Relaxed structures: amorphous Si0.7Sc0.3O1.13N0.48 on GaN

The learned potential PET-MAD made the insulator by melting and quenching. DFT then relaxed each cell, the stacks only partly.

A periodic stack with two interfaces, and hydrogen caps where the channel is cut (Ga120H18N147O61Sc15Si35), relaxed in r2SCAN:
396
Lattice="9.5674 5.5237 0 -9.5674 5.5237 0 0 0 48.1162" pbc="T T T"
Ga 1.626 2.743 0.013
Ga -1.463 2.783 0.001
Ga 4.771 2.783 0.032
Ga 3.241 5.501 0.023
Ga -4.81 2.79 0.081
Ga -6.408 5.52 0.062
Ga 0.035 5.53 0.084
Ga 1.603 8.234 0.102
Ga -3.228 5.557 0.259
N -1.619 10.061 0.467
N 0.062 1.734 0.581
N -3.145 1.92 0.601
N 4.862 4.641 0.605
N -0.036 7.364 0.615
N 1.559 10.099 0.617
N 3.174 1.832 0.7
N -4.812 4.601 0.747
N -1.579 4.641 0.668
N 1.611 4.573 0.686
N 3.224 7.329 0.709
N -3.185 7.424 0.673
Ga -1.598 10.108 2.482
Ga -3.183 1.848 2.571
Ga 0.016 1.812 2.56
Ga 3.185 1.841 2.62
Ga -1.587 4.603 2.623
Ga 1.6 4.597 2.616
Ga 4.803 4.613 2.568
Ga -3.179 7.399 2.599
Ga -0.021 7.372 2.574
Ga 3.194 7.358 2.629
Ga 1.578 10.133 2.576
Ga -4.795 4.599 2.656
N 0 0 3.237
N -4.784 2.762 3.237
N -1.595 2.762 3.237
N 1.595 2.762 3.237
N 4.784 2.762 3.237
N -6.378 5.524 3.237
N -3.189 5.524 3.237
N 0 5.524 3.237
N 3.189 5.524 3.237
N 6.378 5.524 3.237
N -1.595 8.286 3.237
N 1.595 8.286 3.237
Ga 0 0 5.194
Ga -4.784 2.762 5.194
Ga -1.595 2.762 5.194
Ga 1.595 2.762 5.194
Ga 4.784 2.762 5.194
Ga -6.378 5.524 5.194
Ga -3.189 5.524 5.194
Ga 0 5.524 5.194
Ga 3.189 5.524 5.194
Ga 6.378 5.524 5.194
Ga -1.595 8.286 5.194
Ga 1.595 8.286 5.194
N -3.189 1.841 5.834
N 0 1.841 5.834
N 3.189 1.841 5.834
N -7.973 4.603 5.834
N -4.784 4.603 5.834
N -1.595 4.603 5.834
N 1.595 4.603 5.834
N 4.784 4.603 5.834
N 7.973 4.603 5.834
N -3.189 7.365 5.834
N 0 7.365 5.834
N 3.189 7.365 5.834
Ga -3.189 1.841 7.792
Ga 0 1.841 7.792
Ga 3.189 1.841 7.792
Ga -7.973 4.603 7.792
Ga -4.784 4.603 7.792
Ga -1.595 4.603 7.792
Ga 1.595 4.603 7.792
Ga 4.784 4.603 7.792
Ga 7.973 4.603 7.792
Ga -3.189 7.365 7.792
Ga 0 7.365 7.792
Ga 3.189 7.365 7.792
N 0 0 8.432
N -4.784 2.762 8.432
N -1.595 2.762 8.432
N 1.595 2.762 8.432
N 4.784 2.762 8.432
N -6.378 5.524 8.432
N -3.189 5.524 8.432
N 0 5.524 8.432
N 3.189 5.524 8.432
N 6.378 5.524 8.432
N -1.595 8.286 8.432
N 1.595 8.286 8.432
Ga 0 0 10.389
Ga -4.784 2.762 10.389
Ga -1.595 2.762 10.389
Ga 1.595 2.762 10.389
Ga 4.784 2.762 10.389
Ga -6.378 5.524 10.389
Ga -3.189 5.524 10.389
Ga 0 5.524 10.389
Ga 3.189 5.524 10.389
Ga 6.378 5.524 10.389
Ga -1.595 8.286 10.389
Ga 1.595 8.286 10.389
N -3.189 1.841 11.029
N 0 1.841 11.029
N 3.189 1.841 11.029
N -7.973 4.603 11.029
N -4.784 4.603 11.029
N -1.595 4.603 11.029
N 1.595 4.603 11.029
N 4.784 4.603 11.029
N 7.973 4.603 11.029
N -3.189 7.365 11.029
N 0 7.365 11.029
N 3.189 7.365 11.029
H -3.189 1.841 12.049
H 0 1.841 12.049
H 3.189 1.841 12.049
H -7.973 4.603 12.049
H -1.595 4.603 12.049
H 4.784 4.603 12.049
H -3.189 7.365 12.049
H 0 7.365 12.049
H 3.189 7.365 12.049
H -3.189 1.841 16.009
H 0 1.841 16.009
H 3.189 1.841 16.009
H -7.973 4.603 16.009
H -1.595 4.603 16.009
H 4.784 4.603 16.009
H -3.189 7.365 16.009
H 0 7.365 16.009
H 3.189 7.365 16.009
N -3.189 1.841 17.029
N 0 1.841 17.029
N 3.189 1.841 17.029
N -7.973 4.603 17.029
N -4.784 4.603 17.029
N -1.595 4.603 17.029
N 1.595 4.603 17.029
N 4.784 4.603 17.029
N 7.973 4.603 17.029
N -3.189 7.365 17.029
N 0 7.365 17.029
N 3.189 7.365 17.029
Ga 0 0 17.669
Ga -4.784 2.762 17.669
Ga -1.595 2.762 17.669
Ga 1.595 2.762 17.669
Ga 4.784 2.762 17.669
Ga -6.378 5.524 17.669
Ga -3.189 5.524 17.669
Ga 0 5.524 17.669
Ga 3.189 5.524 17.669
Ga 6.378 5.524 17.669
Ga -1.595 8.286 17.669
Ga 1.595 8.286 17.669
N 0 0 19.626
N -4.784 2.762 19.626
N -1.595 2.762 19.626
N 1.595 2.762 19.626
N 4.784 2.762 19.626
N -6.378 5.524 19.626
N -3.189 5.524 19.626
N 0 5.524 19.626
N 3.189 5.524 19.626
N 6.378 5.524 19.626
N -1.595 8.286 19.626
N 1.595 8.286 19.626
Ga -3.189 1.841 20.266
Ga 0 1.841 20.266
Ga 3.189 1.841 20.266
Ga -7.973 4.603 20.266
Ga -4.784 4.603 20.266
Ga -1.595 4.603 20.266
Ga 1.595 4.603 20.266
Ga 4.784 4.603 20.266
Ga 7.973 4.603 20.266
Ga -3.189 7.365 20.266
Ga 0 7.365 20.266
Ga 3.189 7.365 20.266
N -3.189 1.841 22.223
N 0 1.841 22.223
N 3.189 1.841 22.223
N -7.973 4.603 22.223
N -4.784 4.603 22.223
N -1.595 4.603 22.223
N 1.595 4.603 22.223
N 4.784 4.603 22.223
N 7.973 4.603 22.223
N -3.189 7.365 22.223
N 0 7.365 22.223
N 3.189 7.365 22.223
Ga 0 0 22.863
Ga -4.784 2.762 22.863
Ga -1.595 2.762 22.863
Ga 1.595 2.762 22.863
Ga 4.784 2.762 22.863
Ga -6.378 5.524 22.863
Ga -3.189 5.524 22.863
Ga 0 5.524 22.863
Ga 3.189 5.524 22.863
Ga 6.378 5.524 22.863
Ga -1.595 8.286 22.863
Ga 1.595 8.286 22.863
N 0 0 24.82
N -4.784 2.762 24.82
N -1.595 2.762 24.82
N 1.595 2.762 24.82
N 4.784 2.762 24.82
N -6.378 5.524 24.82
N -3.189 5.524 24.82
N 0 5.524 24.82
N 3.189 5.524 24.82
N 6.378 5.524 24.82
N -1.595 8.286 24.82
N 1.595 8.286 24.82
Ga 3.196 1.844 25.447
Ga 7.97 4.604 25.419
Ga -3.198 7.376 25.427
Ga 6.365 7.366 25.445
Ga 0.005 1.85 25.461
Ga -4.771 4.588 25.476
Ga -1.594 4.612 25.45
Ga 1.602 4.599 25.52
Ga 4.77 4.605 25.49
Ga -0.004 7.351 25.493
Ga 3.195 7.369 25.501
Ga 1.593 10.125 25.472
N 7.977 4.616 27.326
N -3.219 7.413 27.32
N -0.003 1.867 27.428
N -4.744 4.564 27.44
N -1.613 4.605 27.392
N -6.351 7.342 27.371
N 3.181 7.406 27.448
N 6.345 7.358 27.37
N -7.988 4.618 27.474
N 1.603 4.562 27.514
N 4.735 4.63 27.454
N -0.022 7.3 27.482
Ga -1.65 2.753 27.944
Ga -6.328 5.504 27.976
Ga 6.369 5.524 27.988
Ga 9.51 5.542 27.974
Ga -3.182 5.59 28.005
Ga -1.626 8.305 28.006
Ga 1.642 2.689 28.129
Ga 4.776 2.787 28.056
Ga -0.035 5.426 28.118
Ga 1.558 8.269 28.089
Ga 3.166 5.577 28.208
Ga 4.802 8.253 28.177
O -2.961 6.059 29.746
O -1.834 2.929 29.784
O 6.536 5.611 29.797
N -1.973 8.624 29.817
N 1.871 2.011 29.924
O -6.005 5.465 29.893
O 9.074 5.691 29.887
O 1.419 8.335 29.937
N -4.849 8.06 30.001
O -0.04 5.047 30.058
N 3.004 5.904 30.06
N 4.954 8.1 30.118
Si -3.169 7.517 30.399
Si 7.667 4.687 30.5
Si -6.137 7.007 30.477
Si 0.604 1.177 30.787
Si -3.117 2.744 30.96
Si -0.844 3.952 31.023
Si 4.058 6.904 31.034
Sc -7.038 4.072 31.073
Sc 1.378 6.553 31.057
O -0.175 2.437 31.479
O -2.422 4.154 31.587
O -8.248 5.502 31.55
Sc 3.755 4.019 31.901
O 4.769 5.674 31.863
O -3.032 7.453 32.007
O -5.934 7.138 32.139
N 2.982 7.786 32.107
N 7.537 4.491 32.162
N -3.05 1.87 32.386
O 2.063 4.925 32.441
O -0.384 4.56 32.601
Si -2.081 8.455 32.907
O -0.598 7.74 33.022
O -6.051 4.72 33.211
Sc 6.216 5.636 33.274
Sc -1.85 3.149 33.493
Si 0.929 4.719 33.554
Si -6.297 6.333 33.589
O 1.704 1.154 33.693
Si 3.005 8.62 33.665
O 4.441 4.008 33.775
N 1.527 8.806 34.333
O -0.809 1.717 34.414
O 0.706 6.048 34.444
Si 0.333 7.711 34.402
N -2.797 8.605 34.417
O 1.082 3.519 34.618
O 4.147 7.934 34.609
Si 0.729 1.895 34.733
Si 5.132 2.991 34.877
N -2.236 4.358 35.017
N -5.557 7.087 35.015
O -0.615 7.65 35.763
O -0.838 10.552 36.107
N 1.327 1.258 36.241
Sc -0.755 5.623 36.172
Si 4.099 7.679 36.24
Si -3.211 4.373 36.312
O 5.439 3.577 36.4
Sc -2.034 8.985 36.432
O 4.723 6.238 36.551
Si -6.493 7.008 36.619
Si -9.109 5.499 36.836
O 2.546 7.68 36.775
N -4.597 3.578 36.857
O 0.82 5.631 37.272
O 3.218 2.848 37.425
N -2.452 5.413 37.391
O -6.219 5.607 37.425
Sc 4.186 4.641 37.706
Si 1.725 6.802 37.899
Si -5.414 4.396 38.219
O 0.843 10.373 38.231
N -1.636 9.347 38.608
O 2.847 6.026 38.81
O 0.748 7.807 38.755
Si -2.818 5.107 38.994
O 3.594 8.711 39.093
Si -0.004 9.201 39.075
O 5.467 5.059 39.228
O -4.413 5.251 39.191
O -2.502 3.526 39.333
Si 7.045 4.926 39.546
O 7.716 6.459 39.568
O -2.07 6.211 39.921
Sc 3.864 7.047 40.257
Si -2.148 2.329 40.354
O 0.128 9.55 40.688
O 7.145 4.42 41.171
Si -2.539 6.832 41.334
O 6.028 7.433 41.275
O -1.047 2.916 41.351
O 3.598 5.243 41.565
N -4.056 7.478 41.75
O 3.051 8.057 41.719
Si -1.034 9.294 41.792
O -1.269 7.678 41.914
O -2.755 5.43 42.273
Sc 4.925 4.017 42.381
O -5.398 4.946 42.413
Si -4.309 6.092 42.73
Si -6.025 3.485 42.898
Sc 2.151 5.007 42.917
Si 6.026 7.151 42.927
Sc -1.386 3.909 43.017
O 5.971 5.574 43.339
O -0.757 9.822 43.312
O 4.905 8.184 43.539
N -2.153 2.115 43.795
N 3.427 3.83 43.871
O 0.399 3.989 43.991
O 1.632 6.494 44.149
N 2.478 9.255 44.168
N -4.157 6.497 44.37
Sc 7.774 5.71 44.669
O -2.051 4.94 44.765
Sc 0.328 8.873 44.88
Si -2.592 6.386 45.3
Sc -2.963 2.906 45.5
Si 3.287 3.759 45.541
Si 0.231 3.875 45.62
Si 1.918 6.391 45.718
Si 3.124 9.231 45.708
Si -5.102 6.495 45.79
N -1.569 7.656 45.856
O -0.206 10.473 46.006
O 1.681 3.138 46.145
N 3.187 5.373 46.241
O 6.659 6.247 46.202
N 4.295 2.606 46.318
O -4.976 3.052 46.292
N -1.057 3.06 46.311
N -6.309 5.376 46.275
O 0.493 5.466 46.281
N 1.869 8.046 46.348
O -3.636 5.904 46.58
Ga -1.636 8.171 47.772
Ga -0.023 10.928 47.883
Ga 6.427 5.619 47.963

A periodic stack with two interfaces, and hydrogen caps where the channel is cut (Ga120H18N147O61Sc15Si35), relaxed in r2SCAN:
396
Lattice="9.5674 5.5237 0 -9.5674 5.5237 0 0 0 48.6978" pbc="T T T"
Ga -1.601 2.67 0.053
Ga 6.366 5.457 0.148
Ga -4.764 8.246 0.092
Ga -1.57 8.228 0.127
Ga 1.629 8.226 0.111
Ga 4.796 8.264 0.118
N 0.016 1.776 0.611
N -1.583 4.544 0.55
N -4.753 4.58 0.649
N 1.608 4.575 0.603
N -6.398 7.331 0.581
N -3.172 7.306 0.649
N 1.648 10.095 0.638
N 4.773 4.584 0.711
N 0.03 7.293 0.703
N 3.212 7.304 0.656
N 6.387 7.298 0.717
N -1.59 10.098 0.652
Ga -1.596 4.605 2.536
Ga 0.005 1.831 2.577
Ga -7.96 4.607 2.581
Ga -4.777 4.614 2.581
Ga 1.59 4.602 2.564
Ga 4.776 4.604 2.637
Ga -3.187 7.348 2.593
Ga 0.007 7.346 2.617
Ga -6.39 7.356 2.562
Ga 3.191 7.354 2.612
Ga 6.382 7.361 2.643
Ga -1.588 10.126 2.612
N 0 0 3.237
N -4.784 2.762 3.237
N -1.595 2.762 3.237
N 1.595 2.762 3.237
N 4.784 2.762 3.237
N -6.378 5.524 3.237
N -3.189 5.524 3.237
N 0 5.524 3.237
N 3.189 5.524 3.237
N 6.378 5.524 3.237
N -1.595 8.286 3.237
N 1.595 8.286 3.237
Ga 0 0 5.194
Ga -4.784 2.762 5.194
Ga -1.595 2.762 5.194
Ga 1.595 2.762 5.194
Ga 4.784 2.762 5.194
Ga -6.378 5.524 5.194
Ga -3.189 5.524 5.194
Ga 0 5.524 5.194
Ga 3.189 5.524 5.194
Ga 6.378 5.524 5.194
Ga -1.595 8.286 5.194
Ga 1.595 8.286 5.194
N -3.189 1.841 5.835
N 0 1.841 5.835
N 3.189 1.841 5.835
N -7.973 4.603 5.835
N -4.784 4.603 5.835
N -1.595 4.603 5.835
N 1.595 4.603 5.835
N 4.784 4.603 5.835
N 7.973 4.603 5.835
N -3.189 7.365 5.835
N 0 7.365 5.835
N 3.189 7.365 5.835
Ga -3.189 1.841 7.792
Ga 0 1.841 7.792
Ga 3.189 1.841 7.792
Ga -7.973 4.603 7.792
Ga -4.784 4.603 7.792
Ga -1.595 4.603 7.792
Ga 1.595 4.603 7.792
Ga 4.784 4.603 7.792
Ga 7.973 4.603 7.792
Ga -3.189 7.365 7.792
Ga 0 7.365 7.792
Ga 3.189 7.365 7.792
N 0 0 8.432
N -4.784 2.762 8.432
N -1.595 2.762 8.432
N 1.595 2.762 8.432
N 4.784 2.762 8.432
N -6.378 5.524 8.432
N -3.189 5.524 8.432
N 0 5.524 8.432
N 3.189 5.524 8.432
N 6.378 5.524 8.432
N -1.595 8.286 8.432
N 1.595 8.286 8.432
Ga 0 0 10.389
Ga -4.784 2.762 10.389
Ga -1.595 2.762 10.389
Ga 1.595 2.762 10.389
Ga 4.784 2.762 10.389
Ga -6.378 5.524 10.389
Ga -3.189 5.524 10.389
Ga 0 5.524 10.389
Ga 3.189 5.524 10.389
Ga 6.378 5.524 10.389
Ga -1.595 8.286 10.389
Ga 1.595 8.286 10.389
N -3.189 1.841 11.029
N 0 1.841 11.029
N 3.189 1.841 11.029
N -7.973 4.603 11.029
N -4.784 4.603 11.029
N -1.595 4.603 11.029
N 1.595 4.603 11.029
N 4.784 4.603 11.029
N 7.973 4.603 11.029
N -3.189 7.365 11.029
N 0 7.365 11.029
N 3.189 7.365 11.029
H -3.189 1.841 12.049
H 0 1.841 12.049
H 3.189 1.841 12.049
H -7.973 4.603 12.049
H -1.595 4.603 12.049
H 4.784 4.603 12.049
H -3.189 7.365 12.049
H 0 7.365 12.049
H 3.189 7.365 12.049
H -3.189 1.841 16.009
H 0 1.841 16.009
H 3.189 1.841 16.009
H -7.973 4.603 16.009
H -1.595 4.603 16.009
H 4.784 4.603 16.009
H -3.189 7.365 16.009
H 0 7.365 16.009
H 3.189 7.365 16.009
N -3.189 1.841 17.029
N 0 1.841 17.029
N 3.189 1.841 17.029
N -7.973 4.603 17.029
N -4.784 4.603 17.029
N -1.595 4.603 17.029
N 1.595 4.603 17.029
N 4.784 4.603 17.029
N 7.973 4.603 17.029
N -3.189 7.365 17.029
N 0 7.365 17.029
N 3.189 7.365 17.029
Ga 0 0 17.669
Ga -4.784 2.762 17.669
Ga -1.595 2.762 17.669
Ga 1.595 2.762 17.669
Ga 4.784 2.762 17.669
Ga -6.378 5.524 17.669
Ga -3.189 5.524 17.669
Ga 0 5.524 17.669
Ga 3.189 5.524 17.669
Ga 6.378 5.524 17.669
Ga -1.595 8.286 17.669
Ga 1.595 8.286 17.669
N 0 0 19.626
N -4.784 2.762 19.626
N -1.595 2.762 19.626
N 1.595 2.762 19.626
N 4.784 2.762 19.626
N -6.378 5.524 19.626
N -3.189 5.524 19.626
N 0 5.524 19.626
N 3.189 5.524 19.626
N 6.378 5.524 19.626
N -1.595 8.286 19.626
N 1.595 8.286 19.626
Ga -3.189 1.841 20.266
Ga 0 1.841 20.266
Ga 3.189 1.841 20.266
Ga -7.973 4.603 20.266
Ga -4.784 4.603 20.266
Ga -1.595 4.603 20.266
Ga 1.595 4.603 20.266
Ga 4.784 4.603 20.266
Ga 7.973 4.603 20.266
Ga -3.189 7.365 20.266
Ga 0 7.365 20.266
Ga 3.189 7.365 20.266
N -3.189 1.841 22.223
N 0 1.841 22.223
N 3.189 1.841 22.223
N -7.973 4.603 22.223
N -4.784 4.603 22.223
N -1.595 4.603 22.223
N 1.595 4.603 22.223
N 4.784 4.603 22.223
N 7.973 4.603 22.223
N -3.189 7.365 22.223
N 0 7.365 22.223
N 3.189 7.365 22.223
Ga 0 0 22.863
Ga -4.784 2.762 22.863
Ga -1.595 2.762 22.863
Ga 1.595 2.762 22.863
Ga 4.784 2.762 22.863
Ga -6.378 5.524 22.863
Ga -3.189 5.524 22.863
Ga 0 5.524 22.863
Ga 3.189 5.524 22.863
Ga 6.378 5.524 22.863
Ga -1.595 8.286 22.863
Ga 1.595 8.286 22.863
N 0 0 24.82
N -4.784 2.762 24.82
N -1.595 2.762 24.82
N 1.595 2.762 24.82
N 4.784 2.762 24.82
N -6.378 5.524 24.82
N -3.189 5.524 24.82
N 0 5.524 24.82
N 3.189 5.524 24.82
N 6.378 5.524 24.82
N -1.595 8.286 24.82
N 1.595 8.286 24.82
Ga 3.176 1.853 25.424
Ga -7.971 4.615 25.381
Ga -4.79 4.595 25.432
Ga -1.583 4.605 25.422
Ga -3.197 7.365 25.439
Ga 0.007 1.819 25.526
Ga -3.204 1.864 25.527
Ga 1.594 4.603 25.516
Ga 4.778 4.63 25.494
Ga 7.984 4.628 25.481
Ga 0.005 7.374 25.464
Ga 3.181 7.359 25.51
N -7.897 4.697 27.241
N 3.144 1.935 27.338
N -4.798 4.63 27.34
N -1.557 4.63 27.335
N 7.997 4.683 27.433
N -3.238 7.376 27.392
N -0.012 7.442 27.423
N -0.019 1.768 27.545
N 1.553 4.615 27.494
N 4.78 4.702 27.459
N 3.13 7.372 27.469
N -3.24 1.955 27.581
Ga 4.737 2.821 27.937
Ga -3.205 5.509 27.927
Ga -6.343 5.632 27.892
Ga -1.566 2.833 28.041
Ga -0.034 5.602 28.032
Ga -1.665 8.342 27.971
Ga 1.587 8.445 28.025
Ga 6.396 5.595 28.112
Ga 1.558 2.741 28.153
Ga -4.925 2.886 28.208
Ga 3.14 5.571 28.236
Ga 0.128 10.871 28.208
O -3.091 4.932 29.641
O -6.295 5.657 29.736
N 1.098 9.438 29.67
O 4.4 2.884 29.751
O -1.806 8.591 29.753
O -0.582 5.952 29.878
O 3.803 8.645 29.856
O -1.007 3.389 29.951
O 6.4 5.594 29.975
N 1.627 2.608 30.113
N 2.921 5.229 30.117
Si -6.871 4.209 30.363
Si 3.074 3.563 30.533
Si -1.716 4.882 30.454
O -0.734 0.947 30.612
Sc -0.072 7.958 30.703
Si 0.09 2.401 30.862
Sc -3.173 8.926 31.143
Si 7.262 6.22 31.196
Sc -5.47 6.676 31.508
Si 2.236 5.875 31.556
N -3.515 7.053 31.555
N 1.693 7.459 31.7
O -2.758 2.127 31.802
O 1.045 4.749 31.934
O -6.779 4.773 31.916
N 3.714 3.29 32.066
N -2.064 4.754 32.121
O -1.157 8.397 32.271
O 6.978 5.123 32.37
N -0.222 2.699 32.553
Si -1.922 3.154 32.766
Si -3.167 5.981 32.757
N 2.976 5.83 33.164
Si 0.752 3.926 33.319
N -4.685 5.475 33.309
Si 2.165 7.447 33.383
Si 3.505 4.201 33.492
Si -6.169 4.664 33.503
Si -0.921 8.021 33.824
O 3.3 8.567 33.807
O -2.07 6.712 33.973
O 2.125 3.343 34.122
N 0.727 7.878 34.299
N -2.376 3.271 34.37
O 4.791 3.977 34.438
Sc 6.426 5.052 34.383
O 0.044 4.742 34.496
N -7.309 5.454 34.5
O 5.417 6.715 34.577
O -1.37 9.339 34.733
Sc -1.719 5.022 35.155
Sc 0.766 9.856 35.157
Si -3.264 2.242 35.37
Sc 2.18 1.68 35.674
O 7.361 6.543 35.995
O 0.361 0.613 36.24
O -3.72 3.123 36.641
O -2.795 5.995 36.602
Si -0.969 1.074 37.023
N -5.765 6.715 37.006
O 1.605 2.821 37.248
Si -4.183 6.299 37.23
O -0.928 2.654 37.684
O 8.325 5.638 38.292
Sc -2.852 3.587 38.365
Si 0.604 2.934 38.466
Si -6.011 6.402 38.73
N -4.296 6 38.886
O -6.971 5.101 38.953
O 0.79 4.356 39.254
N 0.565 1.645 39.623
N -1.86 4.966 39.657
O 0.261 7.047 39.748
Si 9.054 5.79 39.759
O 3.164 1.99 39.864
N -3.526 2.875 40.111
Si -3.081 6.092 40.114
N 0.235 9.703 40.078
Si 0.927 5.623 40.255
N -2.461 7.812 40.263
Si -7.57 4.473 40.375
Si -0.661 8.216 40.4
Si 1.819 1.75 40.82
O 2.416 5.887 40.761
O 8.003 6.141 40.889
Si -2.4 3.96 40.95
N 3.142 8.919 40.996
Si -4.713 3.575 41.206
O -7.649 5.758 41.416
N -3.712 5.076 41.454
O 0.034 5.442 41.685
Si -2.756 8.47 41.846
O 1.549 2.812 41.981
O -1.524 3.18 42.101
Sc 3.065 7.151 42.135
N -0.96 8.083 42.194
O 6.87 4.47 42.422
Sc 7.131 6.762 42.465
N 5.104 7.977 42.528
O -4.057 7.881 42.616
Si -0.189 6.682 42.815
Sc 0.243 3.816 43.027
O 1.34 7.035 43.186
Sc -1.226 9.59 43.842
O -0.944 5.87 43.958
O 8.476 6.049 44.024
Si -4.736 2.739 44.178
Si -4.141 8.112 44.251
O 3.486 7.395 44.463
O 1.604 4.715 44.647
O 4.741 4.051 44.693
O -2.571 8.23 44.703
O -4.765 4.235 44.756
O -4.883 6.822 44.839
O 6.129 7.378 44.785
O -0.34 3.195 44.868
O 0.179 8.545 44.886
Sc 1.804 6.711 45.264
Sc -0.286 1.312 45.685
Si 0.65 4.116 45.843
Si -4.726 5.502 45.83
Sc -1.649 6.554 45.758
Si 4.66 4.486 46.264
Si 6.197 7.17 46.385
Si 0.196 9.014 46.437
N 0.109 5.511 46.657
N -3.229 5.615 46.653
O 1.141 2.84 46.805
O -6.022 5.445 46.805
O 3.365 5.351 46.781
O 5.973 5.531 46.753
N 0.097 10.655 46.77
O -1.86 1.959 46.938
O 1.535 8.178 46.945
O 4.908 3.118 47.031
O 5.041 8.039 47.025
O -1.142 8.196 47.024
Ga -3.193 5.47 48.521
Ga 1.58 2.744 48.644
Ga -6.328 5.473 48.599
Ga 0.022 5.499 48.557
Ga 0.039 10.974 48.636
Ga 3.202 5.481 48.69
